Relaxed structures from a DFT study of Si on Al's site at the inversion domain boundary of the type IDB* on (10-10) in AlN (P63mc)

They can include metastable forms and reference structures, such as a clean host or a free molecule. Learned potentials proposed many of the starting structures, and made any amorphous part.

A guest at one site (Al167N168Si, charge +1), relaxed in r2SCAN:
336
Lattice="9.3213 0 0 0 9.9579 0 0 0 37.7299" pbc="T T T"
N 0.008 3.031 0.878
N 3.098 3.031 0.878
N 6.214 3.037 0.873
Al 0 4.939 0.865
Al 3.106 4.939 0.865
Al 6.214 4.937 0.86
N 0 8.019 0.875
N 3.107 8.019 0.875
N 6.214 8.017 0.873
Al 3.123 9.908 0.872
Al 6.214 9.916 0.859
Al 9.305 9.908 0.872
Al 1.553 7.435 1.743
N 4.661 0.551 1.768
N 7.767 0.551 1.768
Al 1.553 2.465 1.774
Al 4.662 2.452 1.759
Al 7.766 2.452 1.759
N 1.553 5.545 1.776
N 4.659 5.522 1.767
N 7.768 5.522 1.767
Al 4.664 7.419 1.758
Al 7.764 7.419 1.758
N 1.553 0.517 1.876
Al 4.666 9.911 3.541
Al 7.762 9.911 3.541
N 4.653 3.029 3.561
N 7.775 3.029 3.561
N 1.553 3.053 3.556
Al 1.553 4.946 3.558
Al 4.659 4.94 3.557
Al 7.769 4.94 3.557
N 4.659 8.021 3.556
N 7.768 8.021 3.556
N 1.553 8.126 3.558
Si 1.553 9.909 3.557
N 0.093 0.518 4.396
N 3.014 0.518 4.395
N 6.214 0.55 4.446
Al 0.012 2.463 4.443
Al 3.095 2.463 4.443
N 0.008 5.547 4.446
N 3.099 5.547 4.446
N 6.214 5.525 4.448
Al 6.214 2.452 4.452
Al 3.121 7.435 4.458
Al 6.214 7.421 4.452
Al 9.306 7.435 4.458
N 0.002 3.043 6.227
N 3.104 3.043 6.227
N 6.214 3.05 6.237
N 0.003 8.029 6.238
N 3.103 8.029 6.238
N 6.214 8.026 6.238
Al 0.001 4.94 6.255
Al 3.106 4.94 6.255
Al 6.214 4.939 6.257
Al 0.014 9.908 6.269
Al 3.092 9.908 6.269
Al 6.214 9.913 6.254
N 4.651 0.549 7.087
N 7.776 0.549 7.087
N 1.553 0.55 7.11
Al 1.553 2.471 7.119
Al 4.661 2.471 7.111
Al 7.767 2.471 7.111
N 1.553 5.517 7.113
N 4.658 5.521 7.11
N 7.77 5.521 7.11
Al 1.553 7.433 7.122
Al 4.662 7.439 7.118
Al 7.766 7.439 7.118
Al 1.553 0.647 9.007
Al 4.657 0.643 8.994
Al 7.77 0.643 8.994
N 1.553 2.565 8.985
N 4.659 2.561 8.979
N 7.769 2.561 8.979
Al 1.553 5.618 9.007
Al 4.66 5.62 9.004
Al 7.768 5.62 9.004
N 1.553 7.539 8.986
N 4.66 7.542 8.984
N 7.768 7.542 8.984
N 6.214 0.057 9.846
N -0.001 0.056 9.855
N 3.107 0.056 9.855
Al 3.108 3.145 9.862
Al 6.214 3.143 9.857
Al 9.32 3.145 9.862
N 3.108 5.034 9.861
N 6.214 5.033 9.858
N 9.32 5.034 9.861
Al 0 8.123 9.862
Al 3.107 8.123 9.862
Al 6.214 8.124 9.859
N -0.001 2.55 11.649
N 3.107 2.55 11.649
N 6.214 2.55 11.647
N 6.214 7.531 11.648
Al 3.108 0.653 11.666
Al 6.214 0.653 11.661
Al 9.32 0.653 11.666
Al -0.001 5.633 11.669
Al 3.107 5.633 11.669
Al 6.214 5.632 11.667
N 0 7.53 11.651
N 3.107 7.53 11.651
N 1.553 0.061 12.546
N 4.662 0.06 12.545
N 7.766 0.06 12.545
N 1.553 5.039 12.549
N 4.661 5.039 12.548
N 7.767 5.039 12.548
Al 1.553 3.138 12.556
Al 4.661 3.138 12.555
Al 7.767 3.138 12.555
Al 1.553 8.117 12.557
Al 4.661 8.117 12.556
Al 7.767 8.117 12.556
N 1.553 2.549 14.342
N 4.661 2.549 14.342
N 7.767 2.549 14.342
N 1.553 7.528 14.343
N 4.661 7.528 14.342
N 7.767 7.528 14.342
Al 1.553 0.649 14.351
Al 4.661 0.649 14.351
Al 7.767 0.649 14.351
Al 1.553 5.628 14.353
Al 4.661 5.628 14.353
Al 7.767 5.628 14.353
N -0.001 0.059 15.239
N 3.107 0.059 15.239
N 6.214 0.059 15.24
Al 0 3.138 15.247
Al 3.107 3.138 15.247
Al 6.214 3.138 15.247
N 0 5.038 15.241
N 3.107 5.038 15.241
N 6.214 5.038 15.241
Al 0 8.117 15.247
Al 3.107 8.117 15.247
Al 6.214 8.117 15.247
Al 0 0.648 17.041
Al 3.107 0.648 17.041
Al 6.214 0.648 17.041
N 0 2.548 17.035
N 3.107 2.548 17.035
N 6.214 2.548 17.035
Al 0 5.627 17.042
Al 3.107 5.627 17.042
Al 6.214 5.627 17.042
N 0 7.527 17.035
N 3.107 7.527 17.035
N 6.214 7.527 17.035
N 1.553 0.059 17.933
N 4.66 0.059 17.933
N 7.767 0.059 17.933
Al 1.553 3.138 17.937
Al 4.66 3.138 17.937
Al 7.767 3.138 17.937
N 1.553 5.038 17.933
N 4.66 5.038 17.933
N 7.767 5.038 17.933
Al 1.553 8.117 17.937
Al 4.66 8.117 17.938
Al 7.767 8.117 17.938
Al 1.553 0.649 19.731
Al 4.66 0.649 19.731
Al 7.767 0.649 19.731
N 1.553 2.549 19.728
N 4.66 2.549 19.728
N 7.767 2.549 19.728
Al 1.553 5.628 19.732
Al 4.66 5.628 19.732
Al 7.767 5.628 19.732
N 1.553 7.528 19.728
N 4.66 7.528 19.728
N 7.767 7.528 19.728
N 0 0.06 20.626
N 3.107 0.06 20.626
N 6.214 0.06 20.626
Al 0 3.139 20.627
Al 3.107 3.139 20.627
Al 6.214 3.139 20.627
N 0 5.039 20.626
N 3.107 5.039 20.626
N 6.214 5.039 20.626
Al 0 8.118 20.627
Al 3.107 8.118 20.627
Al 6.214 8.118 20.627
Al 0 0.649 22.423
Al 3.107 0.649 22.423
Al 6.214 0.649 22.423
N 0 2.551 22.421
N 3.107 2.551 22.421
N 6.214 2.551 22.421
Al 0 5.628 22.423
Al 3.107 5.628 22.423
Al 6.214 5.628 22.423
N 0 7.53 22.421
N 3.107 7.53 22.421
N 6.214 7.53 22.421
N 1.553 0.062 23.319
N 4.66 0.062 23.319
N 7.767 0.062 23.319
Al 1.553 3.144 23.312
Al 4.66 3.144 23.312
Al 7.767 3.144 23.312
N 1.553 5.041 23.319
N 4.66 5.041 23.319
N 7.767 5.041 23.319
Al 1.553 8.123 23.312
Al 4.66 8.123 23.312
Al 7.767 8.123 23.312
Al 1.553 0.656 25.118
Al 4.66 0.656 25.118
Al 7.767 0.656 25.118
N 1.553 2.546 25.111
N 4.66 2.546 25.111
N 7.767 2.546 25.111
Al 1.553 5.635 25.118
Al 4.66 5.635 25.118
Al 7.767 5.635 25.118
N 1.553 7.525 25.111
N 4.66 7.525 25.111
N 7.767 7.525 25.111
N 0 0.074 25.986
N 3.107 0.074 25.986
N 6.214 0.074 25.986
Al 0 3.132 25.977
Al 3.107 3.132 25.977
Al 6.214 3.132 25.977
N 0 5.053 25.986
N 3.107 5.053 25.986
N 6.214 5.053 25.986
Al 0 8.112 25.977
Al 3.107 8.112 25.977
Al 6.214 8.111 25.977
N -0.001 3.036 27.863
N 3.107 3.036 27.863
N 6.214 3.036 27.863
Al -0.001 4.956 27.862
Al 3.107 4.956 27.862
Al 6.214 4.956 27.862
N -0.001 8.015 27.863
N 3.107 8.015 27.863
N 6.214 8.015 27.863
Al -0.001 9.935 27.863
Al 3.107 9.935 27.863
Al 6.214 9.935 27.863
N 1.553 0.562 28.738
N 4.66 0.562 28.739
N 7.767 0.562 28.739
Al 1.553 2.452 28.72
Al 4.66 2.452 28.721
Al 7.767 2.452 28.721
N 1.553 5.541 28.737
N 4.66 5.541 28.738
N 7.767 5.541 28.738
Al 1.553 7.431 28.721
Al 4.66 7.432 28.721
Al 7.767 7.432 28.721
N 1.553 3.044 30.53
N 4.661 3.044 30.53
N 7.767 3.044 30.53
Al 1.553 4.941 30.526
Al 4.66 4.941 30.526
Al 7.767 4.941 30.526
N 1.553 8.023 30.53
N 4.66 8.023 30.53
N 7.767 8.023 30.53
Al 1.553 9.92 30.527
Al 4.66 9.92 30.528
Al 7.767 9.92 30.528
N 0 0.554 31.429
N 3.106 0.554 31.429
N 6.214 0.554 31.431
Al 0 2.456 31.416
Al 3.107 2.456 31.416
Al 6.214 2.456 31.417
N 0 5.533 31.427
N 3.107 5.533 31.427
N 6.214 5.533 31.428
Al 0 7.434 31.416
Al 3.107 7.434 31.416
Al 6.214 7.435 31.417
N 0 3.042 33.222
N 3.107 3.042 33.222
N 6.214 3.042 33.224
Al 0 4.942 33.211
Al 3.107 4.942 33.211
Al 6.214 4.942 33.212
N 0 8.022 33.222
N 3.107 8.022 33.222
N 6.214 8.022 33.224
Al 0 9.921 33.213
Al 3.106 9.921 33.213
Al 6.214 9.922 33.216
N 1.553 0.552 34.124
N 4.658 0.552 34.125
N 7.77 0.552 34.125
Al 1.553 2.452 34.106
Al 4.659 2.453 34.108
Al 7.768 2.453 34.108
N 1.553 5.531 34.119
N 4.66 5.531 34.12
N 7.768 5.531 34.12
Al 1.553 7.43 34.106
Al 4.66 7.431 34.107
Al 7.768 7.431 34.107
N 1.553 3.04 35.913
N 4.658 3.038 35.916
N 7.769 3.038 35.916
Al 1.553 4.94 35.9
Al 4.66 4.939 35.901
Al 7.767 4.939 35.901
N 1.553 8.018 35.915
N 4.659 8.02 35.915
N 7.769 8.02 35.915
Al 1.553 9.916 35.904
Al 4.658 9.92 35.906
Al 7.77 9.92 35.906
N 0.009 0.55 36.83
N 3.097 0.55 36.83
N 6.214 0.55 36.811
Al 6.214 2.45 36.797
Al 0.002 2.452 36.798
Al 3.104 2.452 36.798
N 0.001 5.527 36.812
N 3.106 5.527 36.812
N 6.214 5.528 36.808
Al -0.001 7.425 36.795
Al 3.107 7.425 36.795
Al 6.214 7.427 36.796

A guest at one site (Al167N168Si, charge +1), relaxed in r2SCAN:
336
Lattice="9.3213 0 0 0 9.9579 0 0 0 37.7299" pbc="T T T"
Al 3.112 9.906 0.849
Al 6.208 9.906 0.849
N -0.001 3.049 0.866
N 3.099 3.025 0.871
N 6.221 3.025 0.871
Al -0.001 4.941 0.866
Al 3.105 4.935 0.865
Al 6.215 4.935 0.865
N 3.105 8.017 0.865
N 6.215 8.017 0.865
N -0.001 8.122 0.866
Si -0.001 9.904 0.865
N 1.46 0.514 1.705
N 7.86 0.514 1.705
N 4.66 0.546 1.756
Al 1.541 2.462 1.757
Al 4.66 2.45 1.767
Al 7.779 2.462 1.757
N 1.545 5.542 1.755
N 4.66 5.521 1.758
N 7.775 5.542 1.755
Al 1.568 7.433 1.772
Al 4.66 7.419 1.765
Al 7.752 7.433 1.772
N 1.551 3.03 3.541
N 7.769 3.03 3.541
N 4.66 3.037 3.551
Al 1.552 4.94 3.56
Al 4.66 4.938 3.562
Al 7.769 4.94 3.56
N 1.55 8.019 3.55
N 4.66 8.014 3.55
N 7.77 8.019 3.55
Al 1.538 9.908 3.572
Al 4.66 9.911 3.558
Al 7.782 9.908 3.572
N 3.098 0.549 4.423
N 6.223 0.549 4.423
N -0.001 0.552 4.446
Al 3.107 2.45 4.448
Al 6.213 2.45 4.448
N -0.001 5.524 4.447
N 3.104 5.526 4.444
N 6.216 5.526 4.444
Al -0.001 2.451 4.455
Al -0.001 7.418 4.458
Al 3.108 7.422 4.454
Al 6.212 7.422 4.454
N -0.001 3.049 6.235
N 3.105 3.048 6.232
N 6.215 3.048 6.232
N -0.001 8.028 6.236
N 3.106 8.03 6.234
N 6.214 8.03 6.234
Al -0.001 4.939 6.263
Al 3.106 4.939 6.259
Al 6.214 4.939 6.259
Al -0.001 9.917 6.265
Al 3.104 9.919 6.252
Al 6.216 9.919 6.252
N 1.554 0.546 7.108
N 4.66 0.547 7.098
N 7.766 0.546 7.108
Al 1.553 2.467 7.117
Al 4.66 2.468 7.113
Al 7.767 2.467 7.117
N 1.553 5.524 7.112
N 4.66 5.525 7.109
N 7.767 5.524 7.112
Al 1.554 7.444 7.118
Al 4.66 7.445 7.116
Al 7.766 7.444 7.118
Al 1.554 0.644 9.002
Al 4.66 0.643 8.997
Al 7.767 0.644 9.002
N 1.553 2.565 8.985
N 4.66 2.564 8.982
N 7.767 2.565 8.985
Al 1.553 5.623 9.004
Al 4.66 5.623 9.002
Al 7.767 5.623 9.004
N 1.553 7.544 8.987
N 4.66 7.544 8.985
N 7.767 7.544 8.987
N -0.001 0.058 9.859
N 3.108 0.058 9.858
N 6.212 0.058 9.858
Al -0.001 3.147 9.861
Al 3.107 3.146 9.86
Al 6.213 3.146 9.86
N -0.001 5.037 9.861
N 3.107 5.036 9.861
N 6.213 5.036 9.861
Al -0.001 8.126 9.862
Al 3.107 8.126 9.861
Al 6.213 8.126 9.861
Al -0.001 0.656 11.667
Al 3.107 0.656 11.666
Al 6.213 0.656 11.666
N -0.001 2.553 11.652
N 3.107 2.553 11.651
N 6.213 2.553 11.651
Al -0.001 5.635 11.668
Al 3.107 5.634 11.667
Al 6.213 5.634 11.667
N -0.001 7.532 11.653
N 3.107 7.532 11.652
N 6.213 7.532 11.652
N 1.553 0.063 12.549
N 4.66 0.062 12.55
N 7.767 0.063 12.549
Al 1.553 3.14 12.556
Al 4.66 3.14 12.556
Al 7.767 3.14 12.556
N 1.553 5.041 12.55
N 4.66 5.041 12.551
N 7.767 5.041 12.55
Al 1.553 8.119 12.556
Al 4.66 8.119 12.556
Al 7.767 8.119 12.556
N 1.553 2.551 14.345
N 4.66 2.551 14.345
N 7.767 2.551 14.345
N 1.553 7.53 14.345
N 4.66 7.53 14.345
N 7.767 7.53 14.345
Al 1.553 0.651 14.352
Al 4.66 0.651 14.352
Al 7.767 0.651 14.352
Al 1.553 5.63 14.352
Al 4.66 5.63 14.352
Al 7.767 5.63 14.352
N -0.001 0.061 15.242
N 3.106 0.061 15.243
N 6.214 0.061 15.243
Al -0.001 3.14 15.247
Al 3.106 3.14 15.247
Al 6.214 3.14 15.247
N -0.001 5.04 15.243
N 3.106 5.04 15.243
N 6.214 5.04 15.243
Al -0.001 8.119 15.247
Al 3.106 8.119 15.247
Al 6.214 8.119 15.247
Al -0.001 0.65 17.041
Al 3.106 0.65 17.041
Al 6.214 0.65 17.041
N -0.001 2.55 17.037
N 3.106 2.55 17.038
N 6.214 2.55 17.038
Al -0.001 5.629 17.041
Al 3.106 5.629 17.041
Al 6.214 5.629 17.041
N -0.001 7.529 17.038
N 3.106 7.529 17.038
N 6.214 7.529 17.038
N 1.553 0.061 17.936
N 4.66 0.061 17.936
N 7.767 0.061 17.936
Al 1.553 3.14 17.937
Al 4.66 3.14 17.937
Al 7.767 3.14 17.937
N 1.553 5.04 17.936
N 4.66 5.04 17.936
N 7.767 5.04 17.936
Al 1.553 8.119 17.937
Al 4.66 8.119 17.937
Al 7.767 8.119 17.937
Al 1.553 0.65 19.731
Al 4.66 0.65 19.731
Al 7.767 0.65 19.731
N 1.553 2.551 19.73
N 4.66 2.551 19.73
N 7.767 2.551 19.73
Al 1.553 5.629 19.731
Al 4.66 5.629 19.731
Al 7.767 5.629 19.731
N 1.553 7.53 19.731
N 4.66 7.53 19.731
N 7.767 7.53 19.731
N -0.001 0.062 20.629
N 3.106 0.062 20.628
N 6.214 0.062 20.628
Al -0.001 3.141 20.626
Al 3.106 3.141 20.626
Al 6.214 3.141 20.626
N -0.001 5.041 20.628
N 3.106 5.041 20.628
N 6.214 5.041 20.628
Al -0.001 8.12 20.626
Al 3.106 8.12 20.626
Al 6.213 8.12 20.626
Al -0.001 0.651 22.422
Al 3.106 0.651 22.422
Al 6.213 0.651 22.422
N -0.001 2.552 22.423
N 3.106 2.552 22.423
N 6.213 2.552 22.423
Al -0.001 5.63 22.422
Al 3.106 5.63 22.422
Al 6.213 5.63 22.422
N -0.001 7.531 22.423
N 3.106 7.531 22.423
N 6.213 7.531 22.423
N 1.553 0.064 23.322
N 4.66 0.064 23.322
N 7.767 0.064 23.322
Al 1.553 3.145 23.311
Al 4.66 3.145 23.311
Al 7.767 3.145 23.311
N 1.553 5.043 23.321
N 4.66 5.043 23.321
N 7.767 5.043 23.321
Al 1.553 8.124 23.311
Al 4.66 8.124 23.311
Al 7.767 8.124 23.311
Al 1.553 0.658 25.117
Al 4.66 0.658 25.117
Al 7.767 0.658 25.117
N 1.553 2.548 25.113
N 4.66 2.548 25.113
N 7.767 2.548 25.113
Al 1.553 5.637 25.117
Al 4.66 5.637 25.117
Al 7.767 5.637 25.117
N 1.553 7.527 25.113
N 4.66 7.527 25.113
N 7.767 7.527 25.113
N -0.001 0.076 25.988
N 3.107 0.076 25.989
N 6.213 0.076 25.989
Al -0.001 3.134 25.975
Al 3.107 3.134 25.976
Al 6.213 3.134 25.976
N -0.001 5.055 25.988
N 3.106 5.055 25.988
N 6.213 5.055 25.988
Al -0.001 8.113 25.976
Al 3.106 8.113 25.976
Al 6.213 8.113 25.976
N -0.001 3.036 27.864
N 3.107 3.036 27.864
N 6.213 3.036 27.864
Al -0.001 4.956 27.861
Al 3.107 4.957 27.861
Al 6.213 4.957 27.861
N -0.001 8.015 27.864
N 3.107 8.016 27.865
N 6.213 8.016 27.865
Al -0.001 9.935 27.862
Al 3.107 9.936 27.863
Al 6.213 9.936 27.863
N 1.553 0.562 28.741
N 4.66 0.562 28.743
N 7.767 0.562 28.741
Al 1.553 2.452 28.719
Al 4.66 2.452 28.72
Al 7.767 2.452 28.719
N 1.553 5.541 28.739
N 4.66 5.541 28.74
N 7.767 5.541 28.739
Al 1.553 7.431 28.719
Al 4.66 7.431 28.72
Al 7.767 7.431 28.719
N 1.553 3.042 30.531
N 4.66 3.042 30.533
N 7.767 3.042 30.531
Al 1.553 4.94 30.524
Al 4.66 4.94 30.526
Al 7.767 4.94 30.524
N 1.553 8.021 30.531
N 4.66 8.022 30.533
N 7.767 8.021 30.531
Al 1.552 9.918 30.526
Al 4.66 9.919 30.53
Al 7.768 9.918 30.526
N -0.001 0.551 31.433
N 3.104 0.552 31.434
N 6.216 0.552 31.434
Al -0.001 2.453 31.414
Al 3.105 2.453 31.415
Al 6.214 2.453 31.415
N -0.001 5.531 31.428
N 3.106 5.531 31.429
N 6.214 5.531 31.429
Al -0.001 7.431 31.413
Al 3.106 7.432 31.414
Al 6.214 7.432 31.415
N -0.001 3.039 33.222
N 3.104 3.037 33.225
N 6.216 3.037 33.225
Al -0.001 4.938 33.209
Al 3.106 4.937 33.211
Al 6.214 4.938 33.211
N -0.001 8.016 33.224
N 3.105 8.019 33.224
N 6.215 8.019 33.224
Al -0.001 9.914 33.213
Al 3.104 9.918 33.216
Al 6.216 9.918 33.216
N 1.543 0.548 34.139
N 4.66 0.548 34.12
N 7.777 0.548 34.139
Al 4.66 2.448 34.106
Al 1.55 2.451 34.107
Al 7.77 2.451 34.107
N 1.552 5.525 34.121
N 4.66 5.527 34.117
N 7.768 5.525 34.121
Al 1.553 7.424 34.103
Al 4.66 7.426 34.104
Al 7.767 7.424 34.103
N 1.545 3.028 35.917
N 4.66 3.035 35.912
N 7.775 3.028 35.917
Al 1.552 4.937 35.903
Al 4.66 4.934 35.899
Al 7.768 4.937 35.903
N 1.553 8.017 35.914
N 4.66 8.014 35.911
N 7.767 8.017 35.914
Al 1.569 9.905 35.911
Al 4.66 9.913 35.897
Al 7.751 9.905 35.91
N 3.107 0.548 36.807
N 6.213 0.548 36.807
Al 3.108 2.449 36.798
Al 6.212 2.449 36.798
Al -0.001 2.462 36.814
N -0.001 5.542 36.815
N 3.106 5.519 36.806
N 6.214 5.519 36.806
Al -0.001 7.432 36.782
Al 3.11 7.416 36.797
Al 6.21 7.416 36.797
N -0.001 0.514 36.915

A guest at one site (Al167N168Si, charge +1), relaxed in r2SCAN:
336
Lattice="9.3213 0 0 0 9.9579 0 0 0 37.7299" pbc="T T T"
N 0 3.04 0.867
N 3.107 3.04 0.867
N 6.214 3.04 0.867
Al 0 4.941 0.864
Al 3.107 4.941 0.864
Al 6.214 4.941 0.864
N 0 8.019 0.867
N 3.107 8.019 0.867
N 6.214 8.019 0.867
Al 0 9.92 0.864
Al 3.107 9.92 0.864
Al 6.214 9.92 0.864
N 1.554 0.55 1.765
N 4.661 0.55 1.765
N 7.768 0.55 1.765
Al 1.554 2.45 1.76
Al 4.661 2.45 1.76
Al 7.768 2.45 1.76
N 1.554 5.529 1.765
N 4.661 5.529 1.765
N 7.768 5.529 1.765
Al 1.554 7.429 1.759
Al 4.661 7.429 1.759
Al 7.768 7.429 1.759
N 1.554 3.039 3.56
N 4.661 3.039 3.56
N 7.768 3.039 3.56
Al 1.554 4.94 3.556
Al 4.661 4.94 3.556
Al 7.768 4.94 3.556
N 1.554 8.018 3.559
N 4.661 8.018 3.559
N 7.768 8.018 3.559
Al 1.554 9.919 3.556
Al 4.661 9.919 3.556
Al 7.768 9.919 3.556
Al 0 2.446 4.445
Al 3.107 2.446 4.445
Al 6.214 2.446 4.445
Al 0 7.425 4.444
Al 3.107 7.425 4.445
Al 6.214 7.425 4.445
N 0 0.548 4.458
N 3.107 0.548 4.459
N 6.214 0.548 4.459
N 0 5.527 4.457
N 3.107 5.527 4.458
N 6.214 5.527 4.458
N 0 3.043 6.249
N 0 8.023 6.249
N 3.107 8.023 6.249
N 6.214 8.023 6.249
N 3.107 3.043 6.25
N 6.214 3.043 6.25
Al 0 4.934 6.25
Al 3.107 4.934 6.251
Al 6.214 4.934 6.251
Al 0 9.913 6.251
Al 3.107 9.913 6.252
Al 6.214 9.913 6.252
N 1.553 0.536 7.126
N 4.661 0.535 7.128
N 7.768 0.536 7.126
Al 1.553 2.457 7.109
Al 4.661 2.456 7.111
Al 7.768 2.457 7.109
N 1.553 5.516 7.124
N 4.661 5.516 7.125
N 7.768 5.516 7.124
Al 1.553 7.437 7.109
Al 4.661 7.437 7.11
Al 7.768 7.437 7.109
Al 1.553 0.636 8.996
Al 4.661 0.636 9
Al 7.768 0.636 8.996
N 1.553 2.556 9
N 4.661 2.555 9.002
N 7.768 2.556 9
Al 1.554 5.615 8.994
Al 4.661 5.615 8.996
Al 7.768 5.615 8.994
N 1.553 7.536 9
N 4.661 7.536 9.002
N 7.768 7.536 9
N 0 0.053 9.88
N 3.104 0.052 9.881
N 6.217 0.052 9.881
Al 0 3.142 9.851
Al 3.107 3.141 9.853
Al 6.215 3.141 9.853
N 0 5.031 9.875
N 3.106 5.031 9.876
N 6.215 5.031 9.876
Al 0 8.12 9.852
Al 3.106 8.12 9.853
Al 6.215 8.12 9.853
Al 0 0.658 11.662
Al 3.104 0.654 11.664
Al 6.217 0.654 11.664
N 0 2.554 11.667
N 3.105 2.551 11.668
N 6.216 2.551 11.668
Al 0 5.634 11.658
Al 3.107 5.635 11.659
Al 6.214 5.635 11.659
N 0 7.531 11.666
N 3.105 7.533 11.669
N 6.216 7.533 11.669
Al 1.554 3.145 12.546
Al 4.661 3.143 12.547
Al 7.767 3.145 12.546
Al 1.551 8.119 12.55
Al 4.661 8.121 12.548
Al 7.771 8.119 12.55
N 1.544 0.064 12.583
N 4.661 0.064 12.564
N 7.778 0.064 12.583
N 1.552 5.045 12.565
N 4.661 5.043 12.561
N 7.769 5.045 12.565
Al 4.661 0.658 14.342
Al 1.553 5.635 14.347
Al 4.661 5.637 14.343
Al 7.769 5.635 14.347
Al 1.57 0.666 14.355
Al 7.752 0.666 14.355
N 1.554 2.554 14.358
N 4.661 2.557 14.355
N 7.768 2.554 14.358
N 1.545 7.543 14.361
N 4.661 7.536 14.355
N 7.776 7.543 14.361
Al 0 3.139 15.226
Al 3.111 3.155 15.241
Al 6.211 3.155 15.241
N 3.106 5.052 15.249
N 6.215 5.052 15.249
Al 3.109 8.122 15.242
Al 6.212 8.122 15.242
N 3.108 0.065 15.25
N 6.214 0.065 15.25
N 0 5.029 15.258
Al 0 8.109 15.257
N 0 0.1 15.359
Si 0 0.668 17.039
Al 3.113 0.666 17.022
Al 6.208 0.666 17.022
N 0 2.45 17.039
N 3.106 2.555 17.038
N 6.215 2.555 17.038
Al 0 5.631 17.039
Al 3.105 5.638 17.038
Al 6.216 5.638 17.038
N 0 7.523 17.039
N 3.1 7.547 17.044
N 6.222 7.547 17.044
N 1.46 0.101 17.878
N 4.661 0.069 17.93
N 7.861 0.101 17.878
Al 1.568 3.139 17.945
Al 7.753 3.139 17.945
Al 4.661 3.153 17.939
N 1.546 5.03 17.928
N 7.776 5.03 17.928
N 4.661 5.052 17.931
Al 1.541 8.11 17.93
Al 4.661 8.122 17.941
Al 7.78 8.11 17.93
Al 1.539 0.666 19.743
Al 4.661 0.663 19.73
Al 7.783 0.666 19.743
N 1.55 2.555 19.723
N 4.661 2.56 19.723
N 7.771 2.555 19.723
Al 1.552 5.635 19.731
Al 4.661 5.636 19.733
Al 7.769 5.635 19.731
N 1.552 7.543 19.714
N 4.661 7.536 19.724
N 7.77 7.543 19.714
N 0 0.064 20.619
N 3.098 0.066 20.596
N 6.223 0.066 20.596
Al 3.109 3.149 20.631
Al 6.213 3.149 20.631
Al 0 3.153 20.635
N 0 5.05 20.619
N 3.104 5.047 20.617
N 6.217 5.047 20.617
Al 0 8.121 20.632
Al 3.108 8.121 20.626
Al 6.214 8.121 20.626
Al 0 0.653 22.431
Al 3.105 0.651 22.419
Al 6.217 0.651 22.419
N 0 2.553 22.412
N 3.106 2.551 22.409
N 6.215 2.551 22.409
Al 0 5.631 22.43
Al 3.106 5.632 22.426
Al 6.215 5.632 22.426
N 0 7.532 22.412
N 3.106 7.533 22.408
N 6.216 7.533 22.408
N 1.555 0.062 23.305
N 4.661 0.062 23.296
N 7.767 0.062 23.305
Al 1.554 3.144 23.317
Al 4.661 3.143 23.314
Al 7.767 3.144 23.317
N 1.554 5.041 23.309
N 4.661 5.041 23.306
N 7.767 5.041 23.309
Al 1.554 8.122 23.316
Al 4.661 8.122 23.312
Al 7.767 8.122 23.316
Al 1.554 0.651 25.121
Al 4.661 0.65 25.116
Al 7.767 0.651 25.121
N 1.554 2.541 25.1
N 4.661 2.54 25.098
N 7.768 2.541 25.1
Al 1.554 5.63 25.123
Al 4.661 5.63 25.121
Al 7.768 5.63 25.123
N 1.554 7.52 25.099
N 4.661 7.52 25.097
N 7.768 7.52 25.099
N 0 0.066 25.973
N 3.108 0.066 25.972
N 6.213 0.066 25.972
Al 0 3.125 25.98
Al 3.108 3.125 25.979
Al 6.214 3.125 25.979
N 0 5.045 25.975
N 3.108 5.045 25.975
N 6.214 5.045 25.975
Al 0 8.104 25.979
Al 3.108 8.104 25.978
Al 6.214 8.104 25.978
N 3.107 8.005 27.85
N 6.214 8.005 27.85
N 0 3.026 27.851
N 3.107 3.026 27.851
N 6.214 3.026 27.851
Al 0 4.947 27.866
Al 3.107 4.947 27.865
Al 6.214 4.947 27.865
N 0 8.005 27.85
Al 0 9.926 27.864
Al 3.108 9.926 27.863
Al 6.214 9.926 27.863
N 1.554 0.554 28.725
N 4.661 0.554 28.725
N 7.767 0.554 28.725
Al 1.554 2.444 28.724
Al 4.661 2.444 28.724
Al 7.768 2.444 28.724
N 1.554 5.533 28.726
N 4.661 5.533 28.726
N 7.768 5.533 28.726
Al 1.554 7.424 28.723
Al 4.661 7.424 28.723
Al 7.768 7.424 28.723
N 1.554 3.038 30.518
N 4.661 3.038 30.518
N 7.768 3.038 30.518
Al 1.554 4.936 30.53
Al 4.661 4.936 30.53
Al 7.768 4.936 30.53
N 1.554 8.017 30.517
N 4.661 8.017 30.517
N 7.768 8.017 30.517
Al 1.554 9.915 30.529
Al 4.661 9.915 30.529
Al 7.768 9.915 30.529
N 0 0.55 31.415
N 3.107 0.55 31.415
N 6.214 0.55 31.415
Al 0 2.451 31.419
Al 3.107 2.451 31.419
Al 6.214 2.451 31.419
N 0 5.529 31.416
N 3.107 5.529 31.416
N 6.214 5.529 31.416
Al 0 7.43 31.418
Al 3.107 7.43 31.419
Al 6.214 7.43 31.419
N 0 3.04 33.211
N 3.107 3.04 33.211
N 6.214 3.04 33.211
Al 0 4.94 33.215
Al 3.107 4.94 33.215
Al 6.214 4.94 33.215
N 0 8.019 33.21
N 3.107 8.019 33.21
N 6.214 8.019 33.21
Al 0 9.919 33.214
Al 3.107 9.919 33.215
Al 6.214 9.919 33.215
N 1.554 0.551 34.108
N 4.661 0.551 34.109
N 7.768 0.551 34.108
Al 1.554 2.451 34.11
Al 4.661 2.451 34.11
Al 7.768 2.451 34.11
N 1.554 5.53 34.109
N 4.661 5.53 34.109
N 7.768 5.53 34.109
Al 1.554 7.43 34.11
Al 4.661 7.43 34.11
Al 7.768 7.43 34.11
N 1.554 3.041 35.904
N 4.661 3.041 35.904
N 7.768 3.041 35.904
Al 1.554 4.941 35.904
Al 4.661 4.941 35.904
Al 7.768 4.941 35.904
N 1.554 8.02 35.903
N 4.661 8.02 35.903
N 7.768 8.02 35.903
Al 1.554 9.92 35.904
Al 4.661 9.92 35.904
Al 7.768 9.92 35.904
N 0 0.551 36.802
N 3.107 0.551 36.802
N 6.214 0.551 36.802
Al 0 2.451 36.8
Al 3.107 2.451 36.8
Al 6.214 2.451 36.8
N 0 5.53 36.802
N 3.107 5.53 36.802
N 6.214 5.53 36.802
Al 0 7.43 36.8
Al 3.107 7.43 36.8
Al 6.214 7.43 36.8
